Relaxed structures: I-42d CuInS2(110) on Pm-3m KMgH3(110)

1 cell of CuInS2(110) on 2 of KMgH3(110), with [1-1-1] along [1-11]; the film is strained by +2.2% and +1.2% in the plane and −1.5% along its normal. The learned potential PET-MAD placed the film on the substrate, for up to three pairs of terminations. DFT then relaxed up to 6 Å on each side of the interface, with the rest of the substrate held and the rest of the film rigid, and the same atoms of each slab alone.

The interface (12 Cu, 42 H, 12 In, 14 K, 14 Mg and 24 S atoms), relaxed in r2SCAN+rVV10:
118
Lattice="3.9735 5.6194 0 -3.9735 5.6194 0 0 0 56" pbc="T T F"
H -1.988 4.112 7.253
H 1.985 4.112 7.253
K -0.002 5.52 8.276
K -0.002 11.139 8.276
H -0.004 2.632 8.601
Mg -1.987 2.913 8.615
Mg 1.986 2.913 8.615
H -0.004 8.252 8.601
H -1.99 6.936 9.792
H 1.984 6.936 9.792
H -1.989 4.159 10.029
H 1.984 4.159 10.029
H -0.002 0.005 11.306
K -0.002 2.779 11.327
Mg -1.987 5.608 11.288
H -0.002 5.625 11.306
Mg 1.986 5.608 11.288
K -0.002 8.399 11.327
H -1.987 4.215 12.708
H 1.987 4.215 12.708
H -1.987 7.024 12.708
H 1.987 7.024 12.708
K 0 0 14.113
Mg -1.987 2.81 14.113
H 0 2.81 14.113
Mg 1.987 2.81 14.113
K 0 5.619 14.113
H 0 8.429 14.113
H -1.987 4.215 15.518
H 1.987 4.215 15.518
H -1.987 7.024 15.518
H 1.987 7.024 15.518
H 0 0 16.922
K 0 2.81 16.922
Mg -1.987 5.619 16.922
H 0 5.619 16.922
Mg 1.987 5.619 16.922
K 0 8.429 16.922
H -1.987 4.215 18.327
H 1.987 4.215 18.327
H -1.987 7.024 18.327
H 1.987 7.024 18.327
K 0 0 19.732
Mg -1.987 2.81 19.732
H 0 2.81 19.732
Mg 1.987 2.81 19.732
K 0 5.619 19.732
H 0 8.429 19.732
H -1.995 4.212 21.13
H 1.995 4.215 21.13
H -1.994 7.023 21.138
H 1.993 7.023 21.131
K -0.007 2.788 22.507
H -0.001 5.616 22.514
Mg 1.991 5.618 22.543
K 0.003 8.436 22.509
H -3.973 5.619 22.555
Mg -1.991 5.609 22.55
H -1.951 4.204 23.929
H 1.94 4.218 23.916
H -1.925 7.004 23.945
H 1.923 7.016 23.929
H 0.007 2.53 25.161
Mg 1.973 2.818 25.228
K 0.018 5.767 25.309
Mg 1.991 8.407 25.274
H -0.015 8.53 25.272
K 0.029 11.126 25.694
H 1.377 4.111 26.567
H -1.396 4.175 26.563
In -0.019 3.189 27.52
S -1.905 7.121 27.538
S 2.038 7.069 27.502
Cu 0.112 8.07 28.039
S -0.136 9.928 29.31
Cu 1.968 5.743 29.387
In -2.001 5.628 29.52
S 0.129 4.374 29.684
S 2.084 7.127 31.258
Cu -0.033 2.844 31.4
In -0.024 8.476 31.375
S -2.131 7.13 31.497
S -0.138 4.315 33.185
Cu -2.013 5.681 33.292
In 1.96 5.675 33.291
S 0.085 9.937 33.4
S -1.901 7.128 35.099
In -0.027 2.864 35.207
Cu -0.026 8.492 35.206
S 1.849 7.124 35.314
S -0.138 9.934 37.015
In -2.014 5.675 37.121
Cu 1.96 5.681 37.122
S 0.085 4.318 37.23
S 2.073 7.128 38.929
Cu -0.026 2.873 39.036
In -0.027 8.484 39.038
S -2.125 7.124 39.144
S -0.138 4.315 40.845
Cu -2.013 5.681 40.952
In 1.96 5.675 40.951
S 0.085 9.937 41.06
S -1.901 7.128 42.759
In -0.027 2.864 42.867
Cu -0.026 8.492 42.866
S 1.849 7.124 42.974
S -0.13 9.931 44.664
In -2.03 5.696 44.793
Cu 1.976 5.675 44.81
S 0.074 4.337 44.881
S 2.149 7.189 46.568
In 0.03 8.455 46.69
Cu -0.006 3.086 46.839
S -2.139 7.202 46.782
Cu -1.992 5.339 48.028
In 1.827 5.252 48.055
S 0.049 9.943 48.661
S -0.208 4.258 48.779

The strained slab of I-42d CuInS2(110) alone (12 Cu, 12 In and 24 S atoms), relaxed in r2SCAN+rVV10:
48
Lattice="3.9735 5.6194 0 -3.9735 5.6194 0 0 0 34.56" pbc="T T F"
S 1.746 7.069 6.586
S -1.947 7.13 6.685
In -0.174 2.435 7.278
Cu -0.032 8.156 7.31
Cu 1.989 5.862 8.499
S -0.157 10.004 8.578
In -1.968 5.647 8.664
S 0.151 4.37 8.777
S 2.058 7.141 10.47
Cu -0.021 2.879 10.55
In -0.05 8.494 10.574
S -2.132 7.115 10.693
S -0.147 4.311 12.386
Cu -2.022 5.678 12.493
In 1.951 5.671 12.492
S 0.076 9.934 12.601
S -1.909 7.124 14.3
In -0.036 2.861 14.409
Cu -0.035 8.489 14.407
S 1.84 7.121 14.515
S -0.147 9.931 16.216
In -2.022 5.671 16.322
Cu 1.952 5.678 16.323
S 0.077 4.314 16.431
S 2.064 7.124 18.13
Cu -0.035 2.87 18.237
In -0.035 8.48 18.239
S -2.134 7.121 18.345
S -0.147 4.311 20.046
Cu -2.022 5.678 20.154
In 1.951 5.671 20.152
S 0.076 9.934 20.261
S -1.909 7.124 21.96
In -0.036 2.861 22.069
Cu -0.035 8.489 22.067
S 1.84 7.121 22.175
S -0.139 9.928 23.865
In -2.039 5.692 23.994
Cu 1.968 5.672 24.012
S 0.065 4.334 24.082
S 2.14 7.186 25.77
In 0.022 8.452 25.892
Cu -0.015 3.082 26.04
S -2.148 7.199 25.983
Cu -2 5.335 27.23
In 1.818 5.249 27.256
S 0.04 9.94 27.863
S -0.217 4.255 27.981
